Relaxed structures from a DFT study of a recoiling O atom in HfO2; monoclinic baddeleyite structure, axes a < b < c, β = 99°, bonded to 3 Hf, 192-atom cell at 0 K, 68° from pointing at a bonded neighbour, on a line that passes 0.8 Å from the Hf atom 3.5 Å ahead

They can include metastable forms, forms that only their symmetry keeps from distorting, and reference structures, such as a clean host or a free molecule. Many lattices were held, and may come from another functional. Learned potentials proposed many of the starting structures, and made any amorphous part.

A supercell after a recoil (64 Hf and 128 O atoms), relaxed in r2SCAN:
192
Lattice="8.4685 0 10.3744 6.806 -5.1587 -10.4056 10.183 10.3175 -0.0208" pbc="T T T"
Hf 10.522 -0.225 -9.342
Hf 15.669 4.915 -9.319
Hf 12.76 2.347 -8.876
Hf 7.526 -2.621 -8.8
O 9.389 -1.863 -8.747
O 14.492 3.428 -8.645
O 6.045 -3.883 -7.894
O 11.181 1.218 -7.92
O 11.621 -1.291 -7.696
O 16.804 3.922 -7.73
O 8.429 -3.536 -7.171
O 13.491 1.722 -6.995
Hf 10.112 -2.408 -6.741
Hf 15.244 2.781 -6.732
Hf 12.319 0.203 -6.293
Hf 17.419 5.359 -6.302
O 8.897 -0.935 -6.051
O 14.046 4.294 -6.06
O 19.217 4.455 -6.053
O 14.01 -0.881 -6.032
O 10.773 -3.809 -5.321
O 10.728 1.308 -5.332
O 15.77 1.288 -5.341
O 15.858 6.505 -5.324
O 6.141 -1.321 -5.072
O 11.237 -1.335 -5.105
O 11.249 3.813 -5.123
O 16.304 3.878 -5.112
O 13.099 6.046 -4.476
O 7.958 0.845 -4.396
O 13.036 0.823 -4.405
O 18.182 6.074 -4.44
Hf 9.661 4.914 -4.16
Hf 4.573 -0.216 -4.097
Hf 9.685 -0.235 -4.136
Hf 14.813 -0.193 -4.149
Hf 14.783 4.93 -4.141
Hf 19.896 4.967 -4.148
Hf 17.112 2.343 -3.816
Hf 11.895 7.484 -3.761
Hf 6.794 -2.795 -3.675
Hf 11.916 -2.788 -3.697
Hf 11.89 2.344 -3.708
Hf 6.781 2.353 -3.669
O 3.379 -1.672 -3.357
O 8.509 -1.712 -3.408
O 13.638 -1.73 -3.412
O 8.493 3.425 -3.416
O 13.587 3.45 -3.446
O 18.753 3.473 -3.411
O 10.32 6.391 -2.763
O 10.365 -3.893 -2.716
O 5.234 1.214 -2.672
O 10.303 1.231 -2.731
O 15.423 1.25 -2.743
O 15.404 6.42 -2.73
O 5.704 -1.273 -2.46
O 10.828 -1.257 -2.513
O 15.932 -1.275 -2.498
O 10.801 3.871 -2.539
O 15.919 3.913 -2.52
O 21.049 3.911 -2.5
O 12.662 6.824 -1.949
O 12.684 -3.451 -1.796
O 7.527 1.712 -1.775
O 12.632 1.703 -1.834
O 17.709 1.809 -1.764
O 17.728 6.868 -1.813
Hf 14.362 2.798 -1.562
Hf 9.261 -2.373 -1.531
Hf 14.365 -2.341 -1.55
Hf 9.244 2.793 -1.529
Hf 19.457 2.806 -1.529
Hf 14.322 7.92 -1.539
Hf 16.581 0.261 -1.156
Hf 11.468 5.358 -1.179
Hf 6.38 0.199 -1.077
Hf 11.442 0.23 -1.117
Hf 16.553 5.354 -1.105
Hf 21.679 5.372 -1.119
O 18.291 -0.831 -0.893
O 23.434 4.33 -0.865
O 8.099 -0.859 -0.826
O 13.145 -0.87 -0.845
O 13.138 4.238 -0.826
O 8.084 4.291 -0.809
O 18.312 4.33 -0.843
O 2.934 -0.868 -0.634
O 9.888 6.452 -0.151
O 4.756 1.246 -0.059
O 9.874 1.335 -0.124
O 14.981 1.346 -0.144
O 20.072 1.31 -0.117
O 15.009 6.478 -0.143
O 20.119 6.48 -0.148
O 15.346 -3.886 -0.008
O 10.434 8.964 0.05
O 5.326 -1.384 0.125
O 10.399 -1.327 0.088
O 15.423 -1.297 0.073
O 5.282 3.783 0.128
O 10.401 3.844 0.093
O 20.619 3.823 0.086
O 15.451 3.853 0.111
O 12.332 6.218 0.455
O 7.091 0.826 0.82
O 17.249 0.802 0.805
O 12.188 0.908 0.766
O 7.108 5.995 0.825
O 17.314 5.974 0.79
O 22.462 6.047 0.759
Hf 13.868 -0.16 1.029
Hf 19.026 4.922 1.045
Hf 8.835 -0.227 1.073
Hf 8.829 4.929 1.091
Hf 13.839 4.991 1.079
Hf 3.915 -0.388 1.195
Hf 11.051 7.433 1.42
Hf 11.054 -2.794 1.483
Hf 5.939 2.332 1.539
Hf 11.003 2.392 1.521
Hf 16.095 2.373 1.491
Hf 16.159 7.449 1.53
O 17.844 3.401 1.735
O 7.693 -1.754 1.768
O 12.762 -1.696 1.773
O 7.639 3.417 1.773
O 12.697 3.486 1.808
O 12.657 8.678 1.882
O 19.68 6.397 2.431
O 4.333 1.177 2.492
O 9.445 1.247 2.477
O 14.531 1.243 2.473
O 14.627 6.391 2.476
O 9.503 6.458 2.463
O 9.992 -1.249 2.679
O 15.046 -1.237 2.696
O 9.931 3.927 2.7
O 15.028 3.879 2.713
O 20.141 3.881 2.664
O 15.13 9.011 2.677
O 12.079 6.24 2.812
O 6.639 1.702 3.422
O 11.761 1.702 3.393
O 16.85 1.703 3.382
O 16.916 6.826 3.396
O 21.948 6.882 3.357
Hf 18.57 2.776 3.637
Hf 18.6 7.931 3.628
Hf 13.447 -2.373 3.688
Hf 8.39 2.795 3.68
Hf 13.467 2.801 3.686
Hf 13.124 7.771 3.783
Hf 5.481 0.149 4.122
Hf 10.587 0.211 4.102
Hf 15.681 0.237 4.119
Hf 20.8 5.345 4.056
Hf 15.662 5.366 4.099
Hf 10.707 5.458 4.163
O 17.387 4.263 4.35
O 7.23 -0.877 4.358
O 12.299 -0.87 4.392
O 12.283 4.214 4.5
O 11.35 7.372 4.704
O 19.226 6.452 5.026
O 9.016 1.303 5.073
O 14.102 1.319 5.085
O 14.065 6.408 5.105
O 9.529 -1.353 5.258
O 9.509 3.776 5.295
O 14.631 3.801 5.314
O 14.609 8.95 5.309
O 6.231 0.819 6.014
O 11.29 0.811 6.024
O 16.425 6.015 5.978
Hf 7.941 -0.244 6.226
O 11.166 5.657 6.349
Hf 13.017 4.865 6.36
Hf 10.158 2.357 6.704
Hf 15.231 7.502 6.684
O 16.973 8.558 6.942
O 11.95 3.236 7.005
O 8.585 1.213 7.677
O 13.688 6.393 7.698
O 19.273 9.018 7.802
O 14.189 3.877 7.925
O 15.984 6.867 8.602
O 10.88 1.659 8.716
Hf 17.689 7.91 8.816
Hf 12.604 2.728 8.908
Hf 9.707 0.077 9.158
Hf 14.825 5.349 9.314
